Relaxed crystal structures

PrP3O9 (C2221), relaxed in r2SCAN0:
{"group": "C222_1", "cell": {"a": 8.568, "b": 11.23, "c": 7.335}, "sites": [["Pr", "4a", 0.1245, 0, 0], ["P", "4a", 0.7483, 0, 0], ["P", "8c", 0.0082, 0.3258, 0.5475], ["O", "4b", 0, 0.6256, 0.25], ["O", "8c", 0.0219, 0.1971, 0.96], ["O", "8c", 0.1388, 0.3918, 0.0395], ["O", "8c", 0.1514, 0.3732, 0.4638], ["O", "8c", 0.1542, 0.0187, 0.3336]]}

LaP3O9 (C2221), relaxed in r2SCAN0:
{"group": "C222_1", "cell": {"a": 8.642, "b": 11.281, "c": 7.4}, "sites": [["La", "4a", 0.1268, 0, 0], ["P", "4a", 0.7475, 0, 0], ["P", "8c", 0.0069, 0.3261, 0.549], ["O", "4b", 0, 0.6254, 0.25], ["O", "8c", 0.0236, 0.198, 0.958], ["O", "8c", 0.1385, 0.3921, 0.0375], ["O", "8c", 0.1489, 0.3728, 0.4652], ["O", "8c", 0.1565, 0.0184, 0.3347]]}

YP3O9 (Cc), relaxed in r2SCAN0:
{"group": "Cc", "cell": {"a": 14.195, "b": 6.74, "c": 10.048, "beta": 127.45}, "sites": [["Y", "4a", 0.25, 0.2649, 0], ["P", "4a", -0.0063, 0.5818, 0.7288], ["P", "4a", 0.0978, 0.9096, 0.665], ["P", "4a", 0.9035, 0.1051, 0.338], ["O", "4a", 0.1133, 0.5083, 0.8668], ["O", "4a", 0.9051, 0.5632, 0.1064], ["O", "4a", 0.0022, 0.7498, 0.6264], ["O", "4a", 0.9379, 0.3114, 0.3057], ["O", "4a", 0.1465, 0.0106, 0.8254], ["O", "4a", 0.8873, 0.9557, 0.2178], ["O", "4a", 0.1819, 0.8185, 0.6422], ["O", "4a", 0.8028, 0.1356, 0.343], ["O", "4a", 0.0193, 0.064, 0.5206]]}

AcP3O9 (C2221), relaxed in r2SCAN0:
{"group": "C222_1", "cell": {"a": 8.813, "b": 11.481, "c": 7.555}, "sites": [["Ac", "4a", 0.1293, 0, 0], ["P", "4a", 0.7458, 0, 0], ["P", "8c", 0.0036, 0.3278, 0.5527], ["O", "4b", 0, 0.6242, 0.25], ["O", "8c", 0.028, 0.2021, 0.9531], ["O", "8c", 0.1389, 0.3933, 0.0317], ["O", "8c", 0.1424, 0.3724, 0.4681], ["O", "8c", 0.16, 0.0163, 0.3378]]}

YP3O9 (C2221), relaxed in r2SCAN0:
{"group": "C222_1", "cell": {"a": 8.365, "b": 10.911, "c": 7.123}, "sites": [["Y", "4a", 0.1242, 0, 0], ["P", "4a", 0.7497, 0, 0], ["P", "8c", 0.013, 0.3228, 0.5429], ["O", "4b", 0, 0.6273, 0.25], ["O", "8c", 0.0167, 0.1903, 0.9658], ["O", "8c", 0.1368, 0.39, 0.0478], ["O", "8c", 0.1612, 0.3728, 0.4619], ["O", "8c", 0.1519, 0.0206, 0.3281]]}

ScP3O9 (Cc), relaxed in r2SCAN0:
{"group": "Cc", "cell": {"a": 13.585, "b": 6.556, "c": 9.684, "beta": 127.02}, "sites": [["Sc", "4a", 0.25, 0.2628, 0], ["P", "4a", -0.0073, 0.5664, 0.7307], ["P", "4a", 0.1042, 0.9134, 0.6691], ["P", "4a", 0.8942, 0.1042, 0.3293], ["O", "4a", 0.1116, 0.4857, 0.8819], ["O", "4a", 0.9028, 0.5792, 0.0975], ["O", "4a", 0.0131, 0.7354, 0.6339], ["O", "4a", 0.9256, 0.3205, 0.2961], ["O", "4a", 0.1467, 0.0222, 0.8299], ["O", "4a", 0.8764, 0.9582, 0.1997], ["O", "4a", 0.1985, 0.8333, 0.6528], ["O", "4a", 0.7909, 0.1262, 0.3401], ["O", "4a", 0.0172, 0.0597, 0.513]]}

YP3O9 (P-6c2), relaxed in r2SCAN:
{"group": "P-6c2", "cell": {"a": 6.968, "c": 10.574}, "sites": [["Y", "2c", "1/3", "2/3", 0], ["P", "6k", 0.0685, 0.2724, 0.25], ["O", "6k", 0.2304, 0.1718, 0.25], ["O", "12l", 0.0992, 0.3948, 0.1297]]}

ScP3O9 (P-6c2), relaxed in r2SCAN0:
{"group": "P-6c2", "cell": {"a": 6.708, "c": 9.991}, "sites": [["Sc", "2c", "1/3", "2/3", 0], ["P", "6k", 0.0666, 0.2797, 0.25], ["O", "6k", 0.2354, 0.1786, 0.25], ["O", "12l", 0.0961, 0.4061, 0.1238]]}

YP3O9 (Cc), relaxed in r2SCAN0:
{"group": "Cc", "cell": {"a": 14.135, "b": 20.208, "c": 10.069, "beta": 127.18}, "sites": [["Y", "4a", 0.2493, 0.0777, 0.0028], ["Y", "4a", 0.25, 0.411, 0], ["Y", "4a", 0.2344, 0.7559, -0.0354], ["P", "4a", -0.0223, -0.1371, 0.7067], ["P", "4a", 0.0972, -0.033, 0.6622], ["P", "4a", -0.0946, 0.0296, 0.3403], ["P", "4a", 0.0093, 0.4702, 0.2743], ["P", "4a", 0.0038, 0.806, 0.2578], ["P", "4a", -0.107, 0.3649, 0.3269], ["P", "4a", -0.1074, 0.699, 0.3119], ["P", "4a", 0.0908, 0.2997, 0.6427], ["P", "4a", 0.0807, 0.6364, 0.6427], ["O", "4a", 0.0947, -0.1656, 0.8398], ["O", "4a", -0.1181, 0.1823, 0.0844], ["O", "4a", -0.0065, -0.084, 0.6055], ["O", "4a", -0.0696, 0.097, 0.2894], ["O", "4a", 0.1306, 0.0011, 0.8149], ["O", "4a", -0.124, -0.0228, 0.2186], ["O", "4a", 0.194, -0.0642, 0.6679], ["O", "4a", -0.1809, 0.0431, 0.374], ["O", "4a", 0.0316, 0.0169, 0.5113], ["O", "4a", -0.1064, 0.5027, 0.1525], ["O", "4a", -0.1155, 0.8286, 0.1147], ["O", "4a", 0.0904, 0.1439, 0.8749], ["O", "4a", 0.1105, 0.4883, 0.9013], ["O", "4a", -0.0043, 0.4142, 0.3713], ["O", "4a", -0.0087, 0.7527, 0.3623], ["O", "4a", 0.0648, 0.2321, 0.6915], ["O", "4a", 0.0468, 0.5674, 0.6757], ["O", "4a", -0.1567, 0.3318, 0.1662], ["O", "4a", -0.1384, 0.663, 0.1625], ["O", "4a", 0.1208, 0.3512, 0.767], ["O", "4a", 0.0998, 0.6859, 0.7649], ["O", "4a", -0.1904, 0.399, 0.3468], ["O", "4a", -0.2052, 0.7283, 0.3066], ["O", "4a", 0.1785, 0.2861, 0.6116], ["O", "4a", 0.1773, 0.6266, 0.6279], ["O", "4a", -0.0346, 0.3126, 0.4712], ["O", "4a", -0.0386, 0.6508, 0.4653]]}
